Relaxed structures from a DFT study of these cases:
- an O vacancy near the interface of amorphous HfO2 on amorphous InGaZnO4
- an O vacancy with added F near the interface of amorphous HfO2 on amorphous InGaZnO4

They can include metastable forms and reference structures, such as a clean host or a free molecule. Learned potentials proposed many of the starting structures, and made any amorphous part.

A periodic cell (FGa20Hf40In20O159Zn20, net moment 1 μB), relaxed in r2SCAN:
260
Lattice="11 0 0 0 11 0 0 0 26.3517" pbc="T T T"
O 7.876 1.045 0.046
O 6.053 8.395 0.101
In 1.723 9.315 0.233
O 4.367 5.705 0.428
O 5.178 0.085 0.455
Ga 0.867 4.339 0.718
O 3.438 8.266 0.664
In 9.532 2.166 0.896
O 10.37 5.594 0.876
Zn 5.234 2.025 0.993
O 0.22 7.959 1.117
O 7.624 9.786 1.528
Zn 6.98 7.508 1.599
O 7.18 5.436 1.685
In 4.843 9.572 1.819
O 0.746 10.296 1.842
In 1.881 1.048 1.91
In 9.696 9.57 1.862
O 0.742 2.842 1.977
O 1.839 5.366 1.989
Zn 7.27 0.604 2.069
O 3.658 2.162 2.19
Ga 8.993 5.523 2.236
In 3.641 6.598 2.204
O 6.631 2.432 2.334
O 8.795 7.472 2.29
Ga 0.661 6.779 2.48
O 9.261 0.857 2.64
O 9.227 3.672 2.638
O 5.356 7.756 2.782
O 3.204 10.452 2.825
Zn 2.963 3.779 2.914
Zn 6.196 4.214 2.906
O 1.998 7.832 3.137
O 5.849 10.867 3.396
O 4.513 4.904 3.464
O 10.459 5.944 3.639
Ga 1.623 9.621 3.581
Zn 4.234 0.945 3.709
Zn 8.16 2.455 3.843
In 0.108 3.857 3.789
O 10.345 9.301 3.928
O 1.229 0.625 4.085
O 7.661 6.006 4.488
In 9.128 7.617 4.52
In 10.2 0.387 4.6
O 1.999 4.005 4.594
In 5.782 7.197 4.753
Ga 6.841 10.391 4.843
O 6.774 3.284 5.003
O 3.671 6.821 4.99
O 7.294 8.662 4.99
O 8.178 0.69 5.223
O 10.194 2.648 5.189
O 3.744 1.75 5.384
O 2.086 9.453 5.446
In 3.661 4.799 5.573
Ga 7.279 4.829 5.848
Zn 5.441 2.175 6.049
In 2.029 0.643 6.08
Ga 3.012 8.03 6.157
O 5.99 0.105 6.334
O 5.66 5.611 6.33
O 9.929 7.549 6.478
O 10.979 10.771 6.51
O 4.771 8.492 6.738
Zn 0.392 8.836 6.768
Ga 10.626 3.095 6.931
Ga 7.763 0.99 7.083
O 8.369 4.911 7.331
O 0.101 4.805 7.4
O 1.831 7.493 7.45
Ga 4.899 10.165 7.487
O 0.995 1.955 7.606
O 3.274 4.496 7.616
Ga 9.777 6.124 7.588
O 6.469 2.257 7.696
Zn 5.632 6.994 7.721
O 3.174 10.802 7.729
O 9.205 2.186 7.767
Zn 1.75 5.655 8.088
O 8.5 10.625 8.088
In 10.421 0.451 8.47
O 7.275 7.262 8.7
In 7.763 3.531 8.868
O 0.611 9.604 8.878
Zn 2.135 2.374 9.04
O 5.786 10.419 9.059
Ga 2.398 10.062 9.25
Ga 4.245 4.577 9.265
O 4.567 6.494 9.254
O 10.327 6.685 9.333
In 7.617 9.198 9.268
Zn 5.557 1.414 9.424
O 3.974 2.695 9.564
O 6.109 4.494 10.019
O 3.654 8.961 10.001
O 2.463 5.47 10.11
Ga 10.952 8.331 10.062
O 2.111 0.509 10.324
O 7.24 2.022 10.273
O 9.211 4.014 10.297
O 10.097 0.977 10.517
Ga 3.214 7.197 10.532
In 6.368 6.602 10.559
O 9.318 8.991 10.611
O 1.374 2.92 10.806
Ga 9.688 5.71 10.788
O 1.435 7.915 11.108
O 6.521 8.767 11.093
Ga 4.971 9.861 11.075
O 5.095 0.694 11.284
In 8.178 0.606 11.424
Zn 0.701 0.279 11.633
In 3.396 1.826 11.556
In 10.402 2.891 11.583
Ga 1.838 4.518 11.635
O 8.211 6.345 11.668
Zn 6.676 3.244 11.754
O 0.04 5.114 11.893
O 4.572 6.764 11.898
O 3.568 3.91 12.105
In 8.678 8.395 12.568
O 0.15 9.79 12.652
O 4.283 9.453 12.77
Ga 4.473 5.244 12.903
O 7.572 1.972 12.964
Ga 1.048 8.211 12.992
O 10.758 1.527 13.109
O 6.175 4.512 13.139
O 8.187 10.414 13.081
O 2.559 0.942 13.246
O 10.418 7.297 13.344
O 2.051 6.563 13.435
O 1.292 3.832 13.549
Zn 5.553 8.28 13.474
Zn 7.669 5.792 13.638
O 7.245 7.641 13.841
F 9.46 4.42 13.911
Zn 10.12 10.738 13.944
Hf 0.304 5.565 14.098
Zn 3.269 10.282 14.129
Hf 1.365 2.045 14.44
Hf 7.335 0.951 14.69
O 4.276 5.463 14.744
O 1.858 8.763 14.7
O 5.567 2.227 15.144
Hf 3 7.081 15.288
O 4.713 8.16 15.312
Hf 5.705 4.195 15.404
O 0.591 0.259 15.479
O 7.44 5.098 15.504
O 8.88 10.85 15.472
O 5.97 10.779 15.73
O 8.368 2.336 15.755
O 2.809 2.514 15.843
O 1.666 5.573 15.836
O 10.212 5.895 15.825
O 0.029 2.771 15.888
O 3.245 10.678 16.026
Hf 9.174 4.198 16.229
Hf 9.961 1.118 16.582
Hf 4.45 1.193 16.552
Hf 1.288 9.708 16.695
Hf 5.823 8.994 16.78
O 7.493 7.988 16.945
O 2.369 7.819 17.126
O 10.764 8.208 17.092
O 5.474 4.342 17.346
Hf 0.562 6.364 17.414
Hf 1.746 3.329 17.457
O 10.867 4.301 17.659
O 10.47 10.572 17.822
O 8.292 4.634 17.944
O 5.056 7.395 17.929
O 5.826 1.468 18.028
Hf 9.028 8.739 18.136
Hf 6.718 6.117 18.212
O 9.314 1.967 18.308
O 3.459 2.297 18.259
O 2.224 10.253 18.335
O 2.091 5.133 18.54
O 5.061 9.928 18.49
O 7.93 10.381 18.542
O 1.014 1.947 18.623
Hf 3.513 8.494 19.019
Hf 5.208 3.212 19.147
O 8.109 7.191 19.231
Hf 9.817 3.76 19.324
O 10.572 6.123 19.303
Hf 9.66 0.394 19.65
Hf 6.292 0.244 19.735
Hf 2.535 0.83 19.683
O 5.816 5.305 19.744
O 1.647 7.772 19.692
O 9.969 8.963 19.962
O 6.825 2.501 20.157
O 4.54 1.26 20.358
Hf 1.373 5.764 20.358
O 8.608 4.766 20.529
O 0.509 0.167 20.609
O 2.977 9.923 20.607
O 0.408 4.027 20.712
O 4.242 7.594 20.659
O 9.684 2.185 20.767
O 4.157 3.816 20.785
O 8.088 0.162 20.909
Hf 9.251 6.67 20.927
Hf 0.777 9.12 21.047
O 2.255 1.996 21.37
O 5.97 9.91 21.427
Hf 4.656 5.713 21.607
Hf 7.512 3.533 21.746
O 0.149 7.019 21.743
Hf 0.37 2.228 21.882
O 7.904 7.819 21.863
O 2.53 5.919 21.977
Hf 4.111 2.323 22.316
O 6.502 5.193 22.297
Hf 4.171 9.215 22.253
Hf 7.886 9.771 22.39
O 2.071 8.677 22.599
O 10.067 9.55 22.556
O 4.016 0.215 22.83
O 6.143 2.406 22.866
O 8.952 5.63 22.854
O 5.08 7.377 23.085
O 4.137 4.28 23.207
O 8.693 2.893 23.261
O 0.602 0.805 23.445
O 0.393 3.393 23.516
Hf 1.519 6.952 23.452
Hf 7.243 6.717 23.565
O 8.506 0.107 24
O 7.242 8.757 24.109
O 3.248 2.11 24.284
Hf 9.679 4.415 24.354
Hf 10.386 10.409 24.372
O 3.954 9.258 24.501
O 6.111 0.298 24.555
Hf 7.293 1.988 24.584
O 0.083 6.015 24.597
O 2.946 6.332 24.691
Hf 4.113 0.234 24.863
O 5.884 5.831 24.884
O 0.602 8.62 24.879
Hf 1.192 2.053 25.003
Hf 3.993 4.341 25.178
O 8.481 6.34 25.254
Hf 4.573 7.412 25.32
O 8.228 3.6 25.617
O 5.559 3.051 25.712
Hf 7.26 10.019 25.787
O 10.78 0.798 25.91
O 10.737 3.337 25.919
Hf 10.148 7.268 25.874
O 9.291 9.244 25.899
O 2.25 3.683 26.003
O 2.371 0.384 26.103
Zn 6.85 4.832 26.245

A periodic cell (FGa20Hf40In20O159Zn20, charge +1), relaxed in r2SCAN:
260
Lattice="11 0 0 0 11 0 0 0 26.3517" pbc="T T T"
O 7.858 1.038 0.044
O 6.055 8.396 0.098
In 1.719 9.314 0.237
O 4.382 5.705 0.436
O 5.169 0.086 0.455
Ga 0.881 4.343 0.718
O 3.438 8.268 0.667
In 9.508 2.183 0.875
O 10.386 5.609 0.904
Zn 5.234 2.025 0.986
O 0.21 7.975 1.119
O 7.625 9.785 1.529
Zn 6.987 7.529 1.605
O 7.189 5.452 1.687
In 4.836 9.579 1.822
O 0.747 10.309 1.849
In 1.886 1.056 1.912
In 9.699 9.585 1.86
O 0.767 2.86 1.99
O 1.849 5.377 1.989
Zn 7.266 0.608 2.062
O 3.667 2.168 2.196
In 3.639 6.611 2.204
O 6.628 2.445 2.335
Ga 8.997 5.532 2.254
O 8.798 7.481 2.309
Ga 0.653 6.781 2.473
O 9.254 0.876 2.633
O 9.229 3.68 2.644
O 5.357 7.765 2.783
O 3.204 10.46 2.837
Zn 2.961 3.786 2.912
Zn 6.172 4.23 2.861
O 1.985 7.841 3.138
O 5.851 10.881 3.398
O 4.511 4.913 3.474
Ga 1.614 9.632 3.58
Zn 4.234 0.955 3.715
O 10.463 5.95 3.653
Zn 8.141 2.473 3.83
In 0.113 3.866 3.789
O 10.34 9.325 3.931
O 1.231 0.646 4.091
O 7.662 6.017 4.506
In 9.127 7.636 4.519
In 10.2 0.414 4.591
O 2.004 4.012 4.599
In 5.787 7.201 4.748
Ga 6.844 10.404 4.843
O 6.785 3.277 5.036
O 3.674 6.847 4.983
O 7.288 8.673 4.992
O 8.181 0.7 5.224
O 10.206 2.659 5.193
O 3.749 1.757 5.395
O 2.074 9.474 5.447
In 3.642 4.831 5.577
Ga 7.273 4.836 5.859
In 2.026 0.659 6.085
Zn 5.445 2.179 6.059
Ga 3.005 8.052 6.148
O 5.998 0.119 6.337
O 5.643 5.61 6.323
O 9.927 7.573 6.471
O 10.971 10.795 6.507
O 4.757 8.518 6.734
Zn 0.394 8.859 6.753
Ga 10.63 3.106 6.932
Ga 7.765 1.015 7.078
O 8.366 4.926 7.341
O 0.106 4.817 7.38
O 1.823 7.506 7.432
Ga 4.902 10.187 7.488
O 0.996 1.969 7.618
O 3.268 4.533 7.619
Ga 9.785 6.135 7.562
O 6.466 2.263 7.717
Zn 5.578 7 7.706
O 3.181 10.822 7.729
O 9.203 2.204 7.762
Zn 1.736 5.683 8.114
O 8.492 10.664 8.104
In 10.424 0.467 8.467
O 7.23 7.288 8.635
In 7.762 3.536 8.882
O 0.64 9.64 8.859
Zn 2.106 2.387 9.081
O 5.787 10.439 9.061
In 7.603 9.197 9.216
Ga 4.233 4.59 9.273
O 4.549 6.509 9.266
O 10.376 6.702 9.287
Ga 2.417 10.096 9.262
Zn 5.557 1.439 9.453
O 3.962 2.718 9.568
O 6.105 4.502 9.996
Ga 10.956 8.362 10.019
O 3.65 8.982 10.03
O 2.44 5.5 10.122
O 2.122 0.557 10.317
O 7.242 2.041 10.311
O 9.227 4.017 10.286
O 10.129 1.024 10.501
In 6.364 6.603 10.531
O 9.335 9.086 10.52
Ga 3.21 7.212 10.556
Ga 9.686 5.728 10.734
O 1.36 2.969 10.833
O 1.41 7.926 11.095
O 6.539 8.79 11.076
Ga 4.985 9.876 11.093
O 5.073 0.711 11.291
In 8.249 0.638 11.412
O 8.229 6.484 11.45
Zn 0.726 0.318 11.639
In 3.401 1.88 11.574
In 10.399 2.937 11.625
Ga 1.816 4.577 11.677
Zn 6.744 3.284 11.819
O 10.991 5.153 11.913
O 4.594 6.767 11.913
O 3.538 3.951 12.108
In 8.593 8.358 12.414
O 0.178 9.814 12.628
O 4.326 9.45 12.788
Ga 4.526 5.229 12.905
O 7.664 1.976 12.97
Ga 1.016 8.217 12.98
O 8.2 10.39 13
O 10.74 1.528 13.104
O 2.546 0.967 13.243
O 6.131 4.402 13.225
O 1.998 6.554 13.394
O 10.358 7.352 13.398
Zn 5.573 8.258 13.516
O 1.246 3.853 13.565
O 7.303 7.715 13.869
Zn 10.079 10.709 13.896
F 9.542 4.298 14.079
Hf 0.214 5.591 14.099
Zn 3.278 10.301 14.101
Hf 1.332 2.057 14.437
Hf 7.303 0.984 14.677
O 1.871 8.766 14.677
O 4.255 5.471 14.757
O 5.581 2.251 15.137
Zn 8.329 6.979 15.249
Hf 2.983 7.071 15.247
Hf 5.772 4.252 15.336
O 4.708 8.162 15.333
O 8.843 10.864 15.426
O 0.559 0.238 15.472
O 5.941 10.78 15.704
O 8.313 2.357 15.784
O 2.769 2.528 15.841
O 7.387 5.285 15.837
O 1.528 5.657 15.799
O 10.012 6.031 15.844
O 0.013 2.724 15.934
O 3.228 10.705 15.997
Hf 9.181 4.151 16.288
Hf 4.44 1.228 16.52
Hf 9.93 1.077 16.575
O 7.651 8.135 16.735
Hf 1.333 9.722 16.657
Hf 5.852 9.007 16.762
O 2.421 7.8 17.114
O 10.8 8.233 17.096
O 5.408 4.232 17.329
Hf 1.725 3.308 17.47
Hf 0.606 6.414 17.483
O 10.865 4.352 17.6
O 10.454 10.571 17.849
O 5.192 7.347 17.893
O 5.791 1.409 18.019
O 8.319 4.497 18.039
O 3.419 2.241 18.249
Hf 6.703 5.945 18.182
Hf 9.065 8.752 18.162
O 9.333 1.975 18.3
O 2.23 10.247 18.317
O 2.094 5.121 18.528
O 5.073 9.865 18.484
O 7.93 10.365 18.558
O 0.98 1.992 18.699
Hf 3.542 8.454 19.003
Hf 5.171 3.147 19.136
O 8.113 7.134 19.1
Hf 9.865 3.773 19.34
O 10.585 6.058 19.32
Hf 9.651 0.438 19.649
O 1.632 7.727 19.627
Hf 6.286 0.217 19.744
Hf 2.521 0.802 19.681
O 5.851 5.173 19.74
O 9.965 8.821 19.992
O 6.803 2.422 20.14
O 4.513 1.225 20.351
Hf 1.402 5.737 20.39
O 0.485 0.117 20.594
O 8.652 4.752 20.578
O 4.24 7.516 20.618
O 2.979 9.864 20.581
O 0.456 4.009 20.746
O 9.678 2.197 20.779
O 4.115 3.788 20.783
O 8.096 0.147 20.915
Hf 9.251 6.695 20.899
Hf 0.785 9.076 21.033
O 2.244 1.938 21.388
O 5.96 9.894 21.416
Hf 4.659 5.665 21.62
Hf 7.494 3.49 21.702
O 0.172 6.993 21.734
O 7.86 7.81 21.813
Hf 0.37 2.216 21.896
O 2.544 5.908 22.009
Hf 4.097 2.295 22.318
O 6.517 5.164 22.292
Hf 4.168 9.193 22.251
Hf 7.888 9.754 22.386
O 2.07 8.662 22.589
O 10.055 9.52 22.559
O 4.011 0.183 22.824
O 6.13 2.375 22.848
O 8.982 5.703 22.875
O 5.076 7.361 23.07
O 4.146 4.258 23.215
O 8.661 2.922 23.253
O 0.596 0.794 23.452
O 0.383 3.382 23.523
Hf 7.25 6.708 23.546
Hf 1.52 6.946 23.473
O 8.503 0.1 23.996
O 7.257 8.737 24.103
O 3.236 2.081 24.275
Hf 9.676 4.417 24.344
Hf 10.38 10.401 24.369
O 3.948 9.24 24.497
O 6.105 0.282 24.55
Hf 7.269 1.99 24.581
O 0.09 6.006 24.618
O 2.951 6.324 24.704
Hf 4.106 0.217 24.861
O 5.887 5.825 24.875
O 0.604 8.611 24.88
Hf 1.188 2.047 25.012
Hf 4.01 4.34 25.188
O 8.473 6.312 25.282
Hf 4.58 7.407 25.32
O 8.243 3.578 25.634
O 5.564 3.03 25.693
Hf 7.263 10.014 25.781
O 10.767 0.802 25.911
O 10.745 3.352 25.925
Hf 10.143 7.263 25.88
O 9.29 9.239 25.9
O 2.267 3.671 26.008
O 2.366 0.378 26.108
Zn 6.916 4.883 26.225

A periodic cell (FGa20Hf40In20O159Zn20, charge +1), relaxed in r2SCAN:
260
Lattice="11 0 0 0 11 0 0 0 26.3517" pbc="T T T"
O 7.868 1.055 0.061
O 6.046 8.415 0.115
In 1.715 9.335 0.237
O 4.368 5.72 0.443
O 5.175 0.103 0.472
Ga 0.873 4.355 0.727
O 3.429 8.285 0.674
In 9.523 2.183 0.891
O 10.385 5.621 0.9
Zn 5.228 2.041 0.994
O 0.207 7.986 1.129
O 7.63 9.795 1.542
Zn 6.979 7.524 1.601
O 7.182 5.454 1.683
In 4.837 9.585 1.826
In 1.885 1.064 1.914
In 9.697 9.579 1.87
O 0.743 10.317 1.862
O 0.757 2.863 1.995
O 1.841 5.381 2.006
Zn 7.26 0.615 2.07
O 3.661 2.179 2.208
Ga 8.993 5.538 2.244
In 3.631 6.622 2.203
O 8.786 7.481 2.318
O 6.617 2.448 2.351
Ga 0.65 6.793 2.482
O 9.229 3.693 2.643
O 9.244 0.898 2.664
O 5.351 7.767 2.789
O 3.205 10.469 2.843
Zn 2.957 3.799 2.915
Zn 6.176 4.236 2.868
O 1.987 7.845 3.149
O 5.853 10.879 3.413
O 4.515 4.917 3.486
Ga 1.623 9.637 3.587
Zn 4.239 0.964 3.717
O 10.461 5.958 3.658
Zn 8.149 2.471 3.828
In 0.108 3.874 3.793
O 10.33 9.32 3.943
O 1.228 0.641 4.103
O 7.66 6.005 4.508
In 9.122 7.627 4.529
In 10.198 0.407 4.604
O 2 4.011 4.608
In 5.782 7.184 4.746
Ga 6.843 10.39 4.855
O 6.795 3.263 5.042
O 3.672 6.837 5.002
O 7.28 8.657 5.013
O 10.2 2.667 5.199
O 8.184 0.674 5.252
O 3.752 1.759 5.404
O 2.079 9.465 5.457
In 3.651 4.817 5.577
Ga 7.277 4.823 5.861
In 2.029 0.652 6.086
Zn 5.457 2.164 6.057
Ga 3.008 8.044 6.166
O 5.653 5.603 6.335
O 5.994 0.105 6.35
O 9.921 7.559 6.49
O 10.975 10.786 6.521
O 4.761 8.5 6.76
Zn 0.386 8.849 6.764
Ga 10.629 3.106 6.937
Ga 7.766 0.991 7.096
O 0.094 4.813 7.421
O 8.363 4.916 7.35
O 1.823 7.502 7.452
Ga 4.894 10.173 7.499
O 0.998 1.967 7.611
O 3.27 4.509 7.616
Ga 9.77 6.132 7.595
O 6.473 2.254 7.718
Zn 5.627 6.995 7.716
O 3.171 10.813 7.736
O 9.211 2.192 7.773
Zn 1.746 5.668 8.095
O 8.499 10.646 8.131
In 10.43 0.464 8.479
O 7.267 7.264 8.697
In 7.775 3.521 8.883
O 0.607 9.616 8.877
Zn 2.138 2.384 9.043
O 5.786 10.426 9.067
Ga 4.245 4.587 9.264
O 4.57 6.496 9.255
O 10.309 6.703 9.338
In 7.604 9.197 9.26
Ga 2.392 10.073 9.258
Zn 5.559 1.423 9.439
O 3.976 2.713 9.564
O 6.117 4.493 10.014
O 3.65 8.973 10.003
O 2.462 5.488 10.107
Ga 10.94 8.351 10.061
O 2.097 0.529 10.313
O 7.253 2.006 10.286
O 9.207 4.016 10.319
O 10.127 1.007 10.517
Ga 3.211 7.21 10.531
In 6.361 6.609 10.562
O 9.306 9.021 10.596
O 1.391 2.947 10.807
Ga 9.679 5.719 10.789
O 1.425 7.932 11.098
O 6.519 8.778 11.083
Ga 4.97 9.874 11.08
O 5.063 0.711 11.277
In 8.253 0.663 11.46
In 3.378 1.851 11.559
In 10.435 2.929 11.609
Ga 1.845 4.551 11.645
Zn 0.727 0.295 11.672
O 8.204 6.364 11.656
Zn 6.671 3.255 11.756
O 0.041 5.132 11.881
O 4.567 6.777 11.889
O 3.566 3.928 12.115
In 8.67 8.408 12.554
O 0.121 9.788 12.639
O 4.291 9.472 12.776
Ga 4.474 5.265 12.909
O 7.552 1.99 12.976
Ga 1.034 8.212 12.985
O 10.716 1.531 13.11
O 6.175 4.535 13.128
O 8.172 10.423 13.057
O 2.498 0.933 13.213
O 10.404 7.299 13.328
O 2.043 6.556 13.412
O 1.258 3.824 13.538
Zn 5.556 8.31 13.502
Zn 7.669 5.804 13.646
O 7.247 7.654 13.833
F 9.449 4.429 13.888
Zn 10.112 10.725 13.96
Hf 0.291 5.571 14.099
Zn 3.252 10.291 14.124
Hf 1.341 2.044 14.456
Hf 7.308 0.964 14.699
O 4.273 5.478 14.745
O 1.849 8.766 14.678
O 5.543 2.237 15.147
Hf 2.99 7.095 15.283
O 4.705 8.172 15.321
Hf 5.695 4.206 15.414
O 0.562 0.257 15.468
O 7.434 5.101 15.499
O 8.851 10.853 15.463
O 5.948 10.787 15.732
O 8.339 2.342 15.765
O 2.785 2.519 15.84
O 1.652 5.591 15.822
O 10.197 5.897 15.818
O 0 2.769 15.887
O 3.214 10.696 16.014
Hf 9.161 4.202 16.236
Hf 9.931 1.118 16.583
Hf 4.437 1.196 16.561
Hf 1.278 9.718 16.703
Hf 5.821 9 16.794
O 7.487 7.988 16.952
O 2.359 7.832 17.117
O 10.753 8.213 17.091
O 5.467 4.356 17.351
Hf 0.552 6.371 17.412
Hf 1.737 3.335 17.468
O 10.86 4.309 17.657
O 10.466 10.581 17.819
O 8.286 4.644 17.949
O 5.051 7.407 17.938
O 5.82 1.479 18.029
Hf 9.021 8.744 18.143
Hf 6.715 6.128 18.223
O 9.308 1.975 18.31
O 3.452 2.305 18.257
O 2.216 10.266 18.336
O 2.083 5.144 18.535
O 5.049 9.945 18.489
O 7.922 10.388 18.538
O 1.006 1.964 18.642
Hf 3.508 8.505 19.027
Hf 5.202 3.22 19.152
O 8.105 7.201 19.242
Hf 9.817 3.767 19.331
O 10.568 6.132 19.305
Hf 6.289 0.258 19.738
Hf 9.661 0.401 19.655
Hf 2.53 0.839 19.693
O 1.644 7.783 19.693
O 5.813 5.312 19.752
O 9.967 8.984 19.964
O 6.819 2.508 20.162
O 4.534 1.272 20.362
Hf 1.37 5.776 20.36
O 8.608 4.773 20.537
O 0.509 0.177 20.617
O 2.973 9.933 20.611
O 0.405 4.038 20.718
O 4.239 7.606 20.666
O 9.684 2.192 20.77
O 4.152 3.826 20.792
O 8.087 0.169 20.91
Hf 9.248 6.677 20.935
Hf 0.774 9.13 21.053
O 2.252 2.006 21.379
O 5.967 9.924 21.432
Hf 4.653 5.723 21.613
Hf 7.504 3.543 21.75
O 0.147 7.031 21.746
Hf 0.367 2.238 21.887
O 7.903 7.831 21.87
O 2.527 5.928 21.981
Hf 4.107 2.334 22.323
O 6.5 5.205 22.305
Hf 4.168 9.226 22.259
Hf 7.881 9.783 22.394
O 2.07 8.687 22.605
O 10.063 9.563 22.565
O 4.013 0.227 22.838
O 6.139 2.415 22.875
O 8.95 5.646 22.863
O 5.077 7.391 23.094
O 4.136 4.292 23.215
O 8.688 2.909 23.265
O 0.601 0.819 23.456
O 0.39 3.404 23.525
Hf 1.521 6.96 23.455
Hf 7.241 6.73 23.57
O 8.501 0.123 24.009
O 7.24 8.769 24.118
O 3.245 2.122 24.294
Hf 9.681 4.425 24.355
Hf 10.383 10.424 24.376
O 3.949 9.271 24.512
O 6.107 0.308 24.568
Hf 7.292 1.997 24.587
O 0.084 6.027 24.604
O 2.945 6.344 24.702
Hf 4.11 0.247 24.869
O 5.881 5.847 24.893
O 0.6 8.636 24.888
Hf 1.191 2.07 25.011
Hf 3.995 4.356 25.184
O 8.481 6.349 25.268
Hf 4.57 7.428 25.324
O 8.238 3.6 25.631
O 5.563 3.069 25.721
Hf 7.261 10.03 25.794
O 10.776 0.817 25.922
O 10.742 3.359 25.933
Hf 10.149 7.283 25.875
O 9.288 9.257 25.907
O 2.257 3.695 26.018
O 2.369 0.399 26.119
Zn 6.864 4.847 26.238
